Relaxed surfaces of ScCo2Sn2 (Pmmn)

Miller indices refer to the conventional cell with roughly a = 4.3 Å, b = 4.4 Å, c = 9.4 Å. A slab's termination, or an adsorbate's site, needn't be the most stable one. Unless it was free, the lattice is the bulk crystal's, which may come from another functional.

A (011) slab (24 Co, 12 Sc and 24 Sn atoms), relaxed in r2SCAN:
60
Lattice="8.5609 0 0 0.0361 10.3373 0 0 0 26.2217" pbc="T T F"
Sc 3.249 8.453 7.593
Sc 7.529 8.453 7.593
Sn 1.072 4.904 7.997
Sn 5.353 4.904 7.997
Co 1.119 9.926 8.422
Co 5.399 9.926 8.422
Sn 3.214 0.927 8.647
Sn 7.495 0.927 8.647
Co 3.209 6.181 8.797
Co 7.49 6.181 8.797
Co 1.062 2.319 9.282
Co 5.342 2.319 9.282
Sn 1.08 7.555 9.526
Sn 5.36 7.555 9.526
Sn 3.193 3.775 10.033
Sn 7.473 3.775 10.033
Co 3.226 8.914 10.141
Co 7.506 8.914 10.141
Sc 1.041 0.074 10.869
Sc 5.321 0.074 10.869
Sc 3.2 6.504 11.412
Sc 7.481 6.504 11.412
Sn 1.042 2.803 12.063
Sn 5.322 2.803 12.063
Co 1.063 8.029 12.166
Co 5.343 8.029 12.166
Co 3.184 4.188 12.697
Co 7.464 4.188 12.697
Sn 3.202 9.422 12.803
Sn 7.483 9.422 12.803
Sn 1.042 5.64 13.419
Sn 5.323 5.64 13.419
Co 1.025 0.538 13.525
Co 5.305 0.538 13.525
Co 3.181 7.033 14.056
Co 7.462 7.033 14.056
Sn 3.166 1.923 14.158
Sn 7.447 1.923 14.158
Sc 1.044 8.558 14.809
Sc 5.324 8.558 14.809
Sc 3.168 4.651 15.353
Sc 7.448 4.651 15.353
Co 1.019 6.149 16.081
Co 5.299 6.149 16.081
Sn 1.015 0.951 16.189
Sn 5.296 0.951 16.189
Sn 3.164 7.507 16.696
Sn 7.445 7.507 16.696
Co 3.146 2.406 16.94
Co 7.427 2.406 16.94
Co 1.035 8.882 17.425
Co 5.316 8.882 17.425
Sn 0.994 3.799 17.575
Sn 5.274 3.799 17.575
Co 3.126 5.137 17.799
Co 7.406 5.137 17.799
Sn 3.172 10.159 18.225
Sn 7.453 10.159 18.225
Sc 0.996 6.61 18.629
Sc 5.276 6.61 18.629

A (010) slab (24 Co, 12 Sc and 24 Sn atoms), relaxed in r2SCAN:
60
Lattice="8.5609 0 0 -4.2804 9.3553 0 0 0 25.8935" pbc="T T F"
Sn -3.192 7.937 7.328
Sn 1.088 7.937 7.328
Sn 1.067 4.768 7.359
Sn 5.347 4.768 7.359
Co -1.068 6.416 7.429
Co 3.212 6.416 7.429
Sc 1.087 1.592 7.499
Sc 5.367 1.592 7.499
Co -1.046 9.22 7.703
Co 3.234 9.22 7.703
Co 1.058 3.115 9.54
Co 5.338 3.115 9.54
Sn -1.084 4.709 9.546
Sn 3.197 4.709 9.546
Co 1.069 0.06 9.675
Co 5.349 0.06 9.675
Sn 3.204 1.582 9.667
Sn 7.484 1.582 9.667
Sc -1.083 7.727 9.686
Sc 3.197 7.727 9.686
Sc 1.04 1.622 11.848
Sc 5.321 1.622 11.848
Sn 1.047 4.612 11.806
Sn 5.327 4.612 11.806
Co -1.095 6.149 11.835
Co 3.186 6.149 11.835
Sn -3.237 7.79 11.856
Sn 1.044 7.79 11.856
Co -1.097 9.328 11.869
Co 3.184 9.328 11.869
Co 1.024 0.028 14.024
Co 5.305 0.028 14.024
Sn 3.164 1.565 14.037
Sn 7.445 1.565 14.037
Sc -1.113 7.733 14.045
Sc 3.168 7.733 14.045
Co 1.022 3.206 14.058
Co 5.303 3.206 14.058
Sn -1.119 4.743 14.088
Sn 3.161 4.743 14.088
Sc 1.011 1.628 16.207
Sc 5.291 1.628 16.207
Sn -3.276 7.774 16.227
Sn 1.005 7.774 16.227
Co -1.141 9.295 16.218
Co 3.14 9.295 16.218
Sn 1.012 4.646 16.348
Sn 5.292 4.646 16.348
Co -1.13 6.241 16.353
Co 3.151 6.241 16.353
Co 0.974 0.135 18.19
Co 5.254 0.135 18.19
Sc -1.159 7.763 18.394
Sc 3.121 7.763 18.394
Co 0.996 2.939 18.464
Co 5.276 2.939 18.464
Sn -1.139 4.588 18.535
Sn 3.141 4.588 18.535
Sn 3.12 1.419 18.565
Sn 7.4 1.419 18.565

A (001) slab (16 Co, 8 Sc and 16 Sn atoms), relaxed in r2SCAN with the first 20 atoms held:
40
Lattice="6.1116 0 0 -0.1663 6.1597 0 0 0 32.0811" pbc="T T F"
Co 1.528 0 12.206
Co 4.501 3.08 12.206
Sn -0.042 1.54 13.685
Sn 2.931 4.62 13.685
Sn 3.014 1.54 13.796
Sn -0.125 4.62 13.796
Co 4.584 0 15.276
Co 1.445 3.08 15.276
Sc 3.014 1.54 16.805
Sc -0.125 4.62 16.805
Sn -0.042 1.54 16.859
Sn 2.931 4.62 16.859
Co 4.584 0 18.382
Co 1.445 3.08 18.382
Co 1.528 0 18.455
Co 4.501 3.08 18.455
Sc -0.042 1.54 20.032
Sn 3.014 1.54 19.978
Sn -0.125 4.62 19.978
Sc 2.931 4.62 20.032
Sc 3.014 1.54 7.449
Sc -0.125 4.62 7.449
Sn -0.042 1.54 7.484
Sn 2.931 4.62 7.484
Co 4.584 0 9.021
Co 1.445 3.08 9.021
Co 1.528 0 9.053
Co 4.501 3.08 9.053
Sn 3.014 1.54 10.635
Sn -0.125 4.62 10.635
Sc -0.042 1.54 10.686
Sc 2.931 4.62 10.686
Co 1.528 0 21.527
Co 4.501 3.08 21.527
Sn -0.042 1.54 23.039
Sn 2.931 4.62 23.039
Sn 3.014 1.54 23.118
Sn -0.125 4.62 23.118
Co 4.584 0 24.47
Co 1.445 3.08 24.47

A (101) slab (24 Co, 12 Sc and 24 Sn atoms), relaxed in r2SCAN:
60
Lattice="8.7951 0 0 -0.0352 10.288 0 0 0 25.928" pbc="T T F"
Sn 1.108 6.682 7.439
Sn 5.505 6.682 7.439
Sn 3.348 2.808 8.049
Sn 7.746 2.808 8.049
Co 3.278 7.947 8.152
Co 7.675 7.947 8.152
Co 1.147 4.289 8.678
Co 5.545 4.289 8.678
Sc 1.109 9.501 8.665
Sc 5.506 9.501 8.665
Sc 3.329 5.619 9.339
Sc 7.726 5.619 9.339
Co 3.344 0.595 9.423
Co 7.741 0.595 9.423
Sn 1.15 1.973 9.99
Sn 5.548 1.973 9.99
Co 1.121 7.131 10.042
Co 5.518 7.131 10.042
Sn 3.326 8.579 10.668
Sn 7.724 8.579 10.668
Sn 1.148 4.858 11.35
Sn 5.545 4.858 11.35
Sn 3.366 1.188 12.03
Sn 7.764 1.188 12.03
Co 3.344 6.307 11.99
Co 7.741 6.307 11.99
Co 1.162 2.529 12.635
Co 5.56 2.529 12.635
Sc 1.142 7.743 12.668
Sc 5.54 7.743 12.668
Sc 3.361 3.929 13.26
Sc 7.759 3.929 13.26
Co 3.341 9.143 13.293
Co 7.739 9.143 13.293
Sn 1.172 0.196 13.898
Sn 5.569 0.196 13.898
Co 1.159 5.365 13.938
Co 5.557 5.365 13.938
Sn 3.355 6.814 14.578
Sn 7.753 6.814 14.578
Sn 1.177 3.093 15.26
Sn 5.574 3.093 15.26
Co 3.383 4.54 15.886
Co 7.78 4.54 15.886
Sn 3.353 9.699 15.938
Sn 7.75 9.699 15.938
Co 1.194 0.789 16.505
Co 5.592 0.789 16.505
Sc 1.175 6.053 16.589
Sc 5.572 6.053 16.589
Co 3.356 7.383 17.25
Co 7.754 7.383 17.25
Sc 3.394 2.171 17.263
Sc 7.792 2.171 17.263
Co 1.225 3.725 17.776
Co 5.623 3.725 17.776
Sn 1.155 8.864 17.879
Sn 5.552 8.864 17.879
Sn 3.395 4.99 18.489
Sn 7.793 4.99 18.489

A (113) slab (24 Co, 12 Sc and 24 Sn atoms), relaxed in r2SCAN:
60
Lattice="6.162 0 0 -2.8336 13.0958 0 0 0 25.8886" pbc="T T F"
Sn -1.66 7.771 7.367
Sn 1.659 12.16 7.379
Sn -1.352 12.409 7.364
Sc 1.411 3.391 7.467
Sn 4.52 3.438 7.451
Sc 1.456 7.812 7.51
Co 3.295 10.068 7.529
Co -0.166 1.302 7.559
Co 3.073 5.561 7.621
Co -0.194 5.673 7.661
Sc 4.441 1.242 9.588
Co -0.125 3.45 9.649
Co 0.008 7.893 9.595
Sn 1.602 10.021 9.618
Co 0.074 12.179 9.628
Sn 1.367 1.301 9.705
Co 2.926 3.483 9.685
Sn 1.44 5.671 9.69
Sn -1.465 10.056 9.739
Sc 4.511 5.708 9.768
Co 2.884 1.311 11.838
Sn -1.61 7.867 11.825
Co 3.056 10.068 11.83
Sc -1.54 12.216 11.814
Co -0.217 1.366 11.88
Sn 4.444 3.518 11.859
Sc 1.369 3.567 11.91
Co 2.943 5.722 11.894
Sn 1.475 7.926 11.87
Sn 1.548 12.258 11.857
Sn 1.285 1.379 14.032
Sn 1.358 5.711 14.019
Co -0.11 7.915 13.995
Sn -1.611 10.119 14.03
Sc 1.464 10.07 13.978
Co 3.051 12.271 14.009
Sc 4.374 1.421 14.075
Co -0.222 3.569 14.059
Sn 4.444 5.771 14.064
Co -0.051 12.326 14.051
Sn 4.298 3.581 16.15
Sc -1.677 7.929 16.121
Sn 1.394 7.966 16.199
Co -0.092 10.154 16.204
Co 2.959 10.187 16.239
Sn 1.467 12.336 16.184
Co 2.759 1.458 16.26
Sn 1.232 3.616 16.271
Co 2.826 5.744 16.294
Sc -1.608 12.395 16.301
Co 3.027 7.964 18.228
Co -0.24 8.076 18.268
Co 2.999 12.335 18.33
Co -0.461 3.569 18.36
Sc 1.378 5.825 18.379
Sn -1.686 10.199 18.438
Sc 1.423 10.246 18.422
Sn 4.186 1.228 18.525
Sn 1.174 1.477 18.51
Sn 4.494 5.866 18.522
